Relaxed surfaces of IrLi5Ni2MgScO10 (C2)

Miller indices refer to the conventional cell with roughly a = 5.1 Å, b = 14.7 Å, c = 5.1 Å, beta = 108.0°. A slab's termination, or an adsorbate's site, needn't be the most stable one. Unless it was free, the lattice is the bulk crystal's, which may come from another functional.

A (151) slab (6 Ir, 30 Li, 6 Mg, 12 Ni, 60 O and 6 Sc atoms), relaxed in r2SCAN with the first 40 atoms held:
120
Lattice="8.243 0 0 2.0943 10.438 0 0 0 25.6282" pbc="T T F"
O 2.185 2.008 11.628
O 6.086 1.958 11.648
Li 6.197 8.251 11.649
Li 8.205 2.092 11.741
O 8.255 4.203 11.671
O 6.185 6.26 11.747
Li 2.086 8.267 11.663
Ni 4.134 10.388 11.711
Ni 8.262 10.405 11.7
O 4.095 0.175 11.794
Ir 4.105 2.107 11.76
O 4.148 4.086 11.784
O 2.096 6.264 11.751
Sc 4.141 6.276 11.751
Mg 8.262 6.313 11.804
O 4.155 8.368 11.783
O 8.245 8.425 11.801
O 8.235 0.053 11.911
Li 2.065 4.296 11.859
Li 6.206 4.299 11.885
Li 2.076 6.156 13.738
O 4.059 10.3 13.737
O 8.401 10.35 13.718
Ir 8.227 0.012 13.849
O 4.134 2.108 13.76
O 2.064 4.165 13.836
O 6.219 4.168 13.84
Sc 8.263 4.181 13.84
Li 6.208 6.172 13.752
Ni 4.141 8.31 13.79
Ni 8.256 8.293 13.8
Li 6.179 10.435 13.831
O 8.27 1.99 13.873
Li 6.187 2.2 13.948
Mg 4.141 4.218 13.893
O 4.124 6.33 13.89
O 8.278 6.273 13.872
O 2.068 8.517 13.883
Li 2.085 2.204 13.975
O 6.209 8.396 14
O 0.014 0.068 7.428
O 4.07 0.083 7.431
O 2.27 6.063 7.425
Mg 6.161 0.024 7.521
O 6.004 6.024 7.474
Sc 2.045 0.049 7.571
Ni 6.119 4.073 7.648
O 4.123 4.24 7.616
Li 8.178 6.428 7.587
O 4.148 8.27 7.601
O 8.249 8.409 7.61
Li 4.133 2.014 7.698
Li 8.197 1.985 7.677
Ni 2.101 4.104 7.678
Ir 4.123 6.277 7.654
Li 1.975 8.523 7.653
Li 6.286 8.546 7.666
O 2.04 2.14 7.775
O 6.168 2.146 7.801
O 8.19 4.196 7.778
Li 10.309 10.36 9.539
O 4.138 6.276 9.575
Sc 8.258 8.368 9.593
Li 6.214 10.374 9.568
O 2.029 0.121 9.661
O 6.181 0.111 9.694
Ni 6.18 2.041 9.68
Ni 2.049 2.069 9.679
O 8.247 2.217 9.749
O 1.995 4.009 9.677
O 6.267 3.992 9.659
Li 4.121 4.14 9.682
Ir 8.234 4.173 9.697
O 8.253 6.205 9.693
O 2.087 8.395 9.664
Mg 4.139 8.431 9.699
O 6.19 8.4 9.665
O 4.102 2.121 9.807
Li 2.028 6.432 9.799
Li 6.238 6.433 9.786
Li 2.097 4.05 15.791
Li 6.2 4.08 15.841
O 8.196 8.164 15.825
O 2.089 2.09 15.939
Sc 4.147 2.061 15.936
O 6.202 2.079 15.922
O 4.131 4.236 15.94
Ni 4.165 6.198 15.87
Ni 8.245 6.227 15.853
O 6.201 6.385 15.922
O 4.261 8.184 15.859
Ir 6.204 8.338 15.946
Li 2.094 8.388 15.883
O 2.111 10.433 15.903
Li 2.094 0.13 16.031
Mg 8.269 2.104 15.969
O 8.283 4.286 15.953
O 2.103 6.323 16.022
O 6.24 10.368 15.987
Li 6.189 0.136 16.077
O 4.058 6.121 17.833
O 8.332 6.251 17.762
Li 2.105 1.991 17.944
Ni 8.098 4.031 17.923
Ni 4.376 4.072 17.925
Li 6.221 6.225 17.941
Ir 2.066 6.276 17.919
O 6.229 8.365 17.865
Sc 0.024 0.048 18.013
Li 6.201 2.033 17.955
O 4.155 2.145 18.008
O 8.28 2.098 18.011
Li 4.209 8.442 17.985
Li 8.249 8.432 17.966
Mg 4.153 0.047 18.1
O 6.26 4.259 18.144
O 2.127 8.187 18.053
O 4.152 10.374 18.15
O 8.335 10.363 18.147
O 1.911 4.452 18.252

A (151) slab (6 Ir, 30 Li, 6 Mg, 12 Ni, 60 O and 6 Sc atoms), relaxed in r2SCAN with the first 53 atoms held:
120
Lattice="8.243 0 0 2.0943 10.438 0 0 0 27.4099" pbc="T T F"
O 8.247 0.044 11.519
O 6.192 2.231 11.512
Li 2.059 4.148 11.459
Ir 6.202 4.163 11.478
O 6.245 6.142 11.502
O 4.193 8.32 11.469
Sc 6.237 8.332 11.468
O 8.282 8.317 11.465
Mg 2.116 8.369 11.521
O 6.252 10.424 11.5
O 2.089 2.11 11.628
Li 4.161 6.352 11.577
Li 8.302 6.355 11.603
O 8.404 1.969 13.435
O 4.062 1.918 13.455
Li 6.181 2.053 13.548
O 6.231 4.164 13.478
Li 4.173 8.212 13.456
Li 8.304 8.228 13.47
Ni 2.11 10.349 13.517
Ni 6.238 10.366 13.507
O 2.071 0.135 13.601
Ir 2.081 2.068 13.567
O 2.124 4.046 13.591
Sc 2.117 6.237 13.558
O 4.161 6.221 13.554
O 8.315 6.225 13.558
Mg 6.238 6.274 13.611
O 2.131 8.329 13.589
O 6.221 8.386 13.608
O 6.211 0.014 13.718
Li 4.182 4.26 13.692
Li 8.284 4.257 13.666
Li 8.295 6.117 15.545
O 6.377 10.311 15.524
O 10.278 10.261 15.544
O 2.11 2.069 15.567
O 4.194 4.129 15.647
Sc 6.239 4.142 15.647
O 8.283 4.126 15.643
Li 4.184 6.132 15.559
Ni 2.117 8.271 15.597
Ni 6.232 8.253 15.607
Li 4.154 10.396 15.638
O 6.246 1.951 15.68
Mg 2.117 4.178 15.7
O 6.253 6.233 15.679
O 2.1 6.291 15.697
O 8.287 8.478 15.69
Ir 8.297 10.411 15.656
Li 4.163 2.161 15.755
Li 8.304 2.164 15.782
O 4.185 8.357 15.807
O 2.074 6.338 7.55
O 2.045 0.03 9.284
O 6.234 0.022 9.278
Ir 2.089 6.253 9.296
Mg 6.23 10.397 9.343
Sc 0.02 0.016 9.404
O 2.099 4.228 9.394
Li 6.165 6.399 9.449
O 2.124 8.226 9.445
O 6.227 8.35 9.44
Li 2.118 1.959 9.482
Li 6.156 1.953 9.456
Ni 4.092 4.042 9.466
Ni 8.328 4.055 9.5
O 3.959 5.968 9.478
O 8.488 6.001 9.519
Li 4.289 8.492 9.501
Li 8.166 8.475 9.49
O 4.13 2.129 9.568
O 8.266 2.098 9.562
O 6.153 4.184 9.55
Li 8.275 10.288 11.338
O 2.111 6.243 11.389
Li 4.199 10.305 11.377
Ni 4.146 1.998 11.472
Ni 8.26 2.018 11.487
O 4.26 4.002 11.45
O 8.202 3.951 11.481
Li 4.177 3.993 17.53
Li 8.298 3.998 17.549
Sc 2.123 2.004 17.716
Ni 2.141 6.155 17.706
Ni 6.221 6.162 17.717
O 2.249 8.197 17.655
Ir 4.186 8.326 17.747
O 6.173 8.262 17.659
Li 8.253 8.336 17.669
O 8.331 10.391 17.739
Li 4.182 0.013 17.835
Li 0.037 0.057 17.8
O 4.164 2.015 17.754
O 8.31 2.035 17.774
Mg 6.228 2.059 17.78
O 2.141 4.149 17.775
O 6.21 4.129 17.792
O 4.187 6.372 17.806
O 4.2 10.315 17.797
O 8.298 6.214 17.954
Li 4.151 1.808 19.713
Li 8.321 1.846 19.74
Ni 1.881 3.987 19.709
Ni 6.444 3.976 19.721
O 2.06 6.081 19.712
O 4.208 8.365 19.718
Sc 6.235 0.01 19.829
O 2.143 2.103 19.839
O 6.309 6.048 19.815
Li 4.263 6.473 19.784
Li 2.218 8.429 19.796
Li 6.196 8.444 19.782
O 6.211 2.077 19.861
Ir 8.304 6.299 19.854
Mg 4.206 10.427 19.928
O 8.312 8.178 19.965
O 2.113 10.343 19.987
O 6.3 10.342 19.985
O 8.288 4.392 20.182

A (11-1) slab (4 Ir, 20 Li, 4 Mg, 8 Ni, 40 O and 4 Sc atoms, net moment 4 μB), relaxed in r2SCAN with the first 38 atoms held:
80
Lattice="5.918 0 0 1.4734 7.662 0 0 0 30.5511" pbc="T T F"
Ni 2.945 6.329 11.661
Ni 5.923 6.336 11.656
O 4.418 7.61 12.007
O 1.486 7.653 12.052
Sc 1.472 1.437 12.448
Mg 4.442 1.376 12.431
O 3.047 2.9 12.871
O 5.843 2.902 12.857
Li 1.469 4.301 13.202
Ir 4.431 4.272 13.217
O 3.033 5.562 13.592
O 5.823 5.564 13.573
Li 4.433 7.242 14.068
Li 1.475 7.265 14.064
O 1.481 0.891 14.419
O 4.44 0.877 14.448
Li 2.968 2.124 14.79
Li 5.91 2.149 14.777
O 4.458 3.908 15.172
O 1.45 3.827 15.379
Ni 2.965 5.208 15.621
Ni 5.905 5.202 15.625
O 1.46 6.483 15.971
O 4.446 6.525 16.017
Mg 1.484 0.249 16.395
Sc 4.432 0.31 16.412
O 2.884 1.774 16.821
O 6.006 1.773 16.836
Ir 1.473 3.145 17.181
Li 4.429 3.173 17.167
O 2.865 4.437 17.537
O 5.993 4.435 17.556
Li 1.475 6.114 18.033
Li 4.435 6.138 18.029
O 2.956 7.412 18.413
O 5.914 7.426 18.383
Li 2.952 1.022 18.741
Li 5.927 0.996 18.754
O 1.467 6.308 7.445
Ni 2.887 7.61 7.813
Ni 5.979 7.611 7.824
O 5.921 1.312 7.928
O 2.957 1.163 7.973
Mg 1.477 2.534 8.611
Sc 4.428 2.632 8.603
O 2.89 3.997 8.787
O 5.963 4.014 8.819
Ir 1.476 5.395 9.163
Li 4.442 5.388 9.448
O 2.93 6.729 9.56
O 5.955 6.737 9.578
Li 2.939 0.637 10.119
Li 5.927 0.663 10.164
O 4.434 2.027 10.425
O 1.481 2.01 10.498
Li 2.924 3.339 10.87
Li 5.948 3.334 10.867
O 1.488 5.072 11.129
O 4.411 4.941 11.378
O 1.541 2.77 19.112
O 4.371 2.825 19.328
Ni 2.975 4.065 19.604
Ni 5.894 4.064 19.604
O 1.544 5.276 19.949
O 4.377 5.39 19.919
Mg 5.902 6.819 20.328
Sc 2.96 6.911 20.414
O 5.829 0.696 20.737
O 3.026 0.692 20.77
Li 1.478 2.123 21.013
Ir 4.426 2.036 21.293
O 3.044 3.333 21.5
O 5.82 3.319 21.453
Li 4.439 5.005 22.028
Li 1.485 5.006 22.054
O 5.925 6.196 22.218
O 2.952 6.394 22.338
Li 4.579 7.376 22.759
Li 7.254 7.386 22.762
O 4.457 1.339 22.974

A (021) slab (6 Ir, 30 Li, 6 Mg, 12 Ni, 60 O and 6 Sc atoms), relaxed in r2SCAN with the first 42 atoms held:
120
Lattice="8.8577 0 0 1.0182 10.0952 0 0 0 26.9614" pbc="T T F"
Li 8.871 4.024 11.47
Li 9.38 9.071 11.47
O 6.869 3.354 11.785
O 7.378 8.401 11.785
Mg 4.85 2.734 11.86
Mg 5.359 7.782 11.86
O 2.904 2.07 12.091
O 3.414 7.118 12.091
Ni 1.028 1.393 12.318
Ni 1.537 6.441 12.318
Li 5.727 0.097 12.613
O 7.962 0.843 12.617
Li 6.236 5.144 12.613
O 8.471 5.89 12.617
O 4.419 4.475 12.911
O 4.928 9.522 12.911
Li 2.575 3.777 13.176
Li 3.084 8.824 13.176
O 0.32 3.101 13.271
O 0.829 8.148 13.271
Ir 7.36 2.458 13.48
Ir 7.869 7.505 13.48
O 5.467 1.845 13.676
O 5.976 6.893 13.676
Sc 3.424 1.15 13.897
Sc 3.933 6.198 13.897
O 1.396 0.478 14.038
O 1.905 5.526 14.038
Ni 8.906 4.84 14.341
Ni 9.415 9.888 14.341
Li 4.781 3.55 14.614
O 7.032 4.092 14.565
Li 5.291 8.598 14.614
O 7.541 9.14 14.565
O 2.947 2.863 14.908
O 3.456 7.91 14.908
O 7.779 1.591 15.156
Li 1.07 2.203 15.179
O 8.289 6.638 15.156
Li 1.579 7.251 15.179
Li 5.902 0.855 15.491
Li 6.411 5.902 15.491
Li 1.949 2.357 7.653
O 0.304 1.45 7.791
O 0.802 6.411 7.802
Mg 7.194 1.051 7.979
Mg 7.693 6.063 8.011
O 5.356 0.285 8.099
O 5.869 5.329 8.096
Ni 4.081 4.723 8.423
Ni 4.59 9.761 8.444
O 2.159 3.991 8.492
O 2.653 9.063 8.626
Li 9.312 8.133 8.801
Li 8.684 3.125 8.918
O 6.879 2.605 8.986
O 7.425 7.678 8.955
O 2.72 1.283 9.129
Li 5.509 6.924 9.238
Li 5.065 1.901 9.264
O 3.298 6.281 9.251
Ir 0.917 0.551 9.421
Ir 1.471 5.64 9.366
O 8.397 4.931 9.587
O 8.943 9.985 9.568
Sc 6.384 4.345 9.845
Sc 6.893 9.368 9.839
O 4.407 3.609 10.028
O 4.883 8.664 10.036
Ni 2.522 3.007 10.292
Ni 3.023 8.003 10.292
O 0.603 2.172 10.534
O 1.167 7.269 10.514
Li 7.226 1.683 10.699
Li 7.76 6.691 10.672
O 5.41 0.969 10.916
O 5.916 6.042 10.913
O 1.882 4.764 11.093
O 2.405 9.821 11.132
Li 3.527 0.321 11.218
Li 4.009 5.361 11.18
O 3.909 0.198 15.814
O 4.431 5.262 15.806
Mg 2.433 4.601 15.891
Mg 2.918 9.642 15.909
O 0.399 3.906 16.116
O 0.917 8.96 16.109
Ni 7.399 3.278 16.29
Ni 7.897 8.334 16.277
O 5.548 2.78 16.531
O 6.064 7.828 16.496
Li 3.284 1.988 16.712
Li 3.794 6.988 16.673
O 1.443 1.217 17.036
O 1.954 6.286 17.037
O 6.276 0.005 17.328
Li 8.412 0.597 17.378
O 6.778 5.133 17.358
Li 8.927 5.6 17.352
Ir 5.458 9.452 17.504
Ir 4.92 4.381 17.553
O 3.007 3.724 17.665
O 3.532 8.747 17.772
O 7.746 2.411 17.938
Sc 0.937 3.01 17.884
O 8.208 7.418 17.917
Sc 1.367 8.04 17.851
Ni 6.439 6.788 18.187
Ni 5.911 1.77 18.255
O 4.168 0.946 18.52
O 4.698 6.132 18.483
Li 1.712 0.19 18.63
Li 2.241 5.189 18.617
Li 7.541 4.06 19.026
O 0.512 4.537 18.979
O 1.003 9.539 19.005
O 5.493 3.491 19.07
O 6.017 8.398 19.061
Li 8.011 9.072 19.051
Li 4.274 7.746 19.24
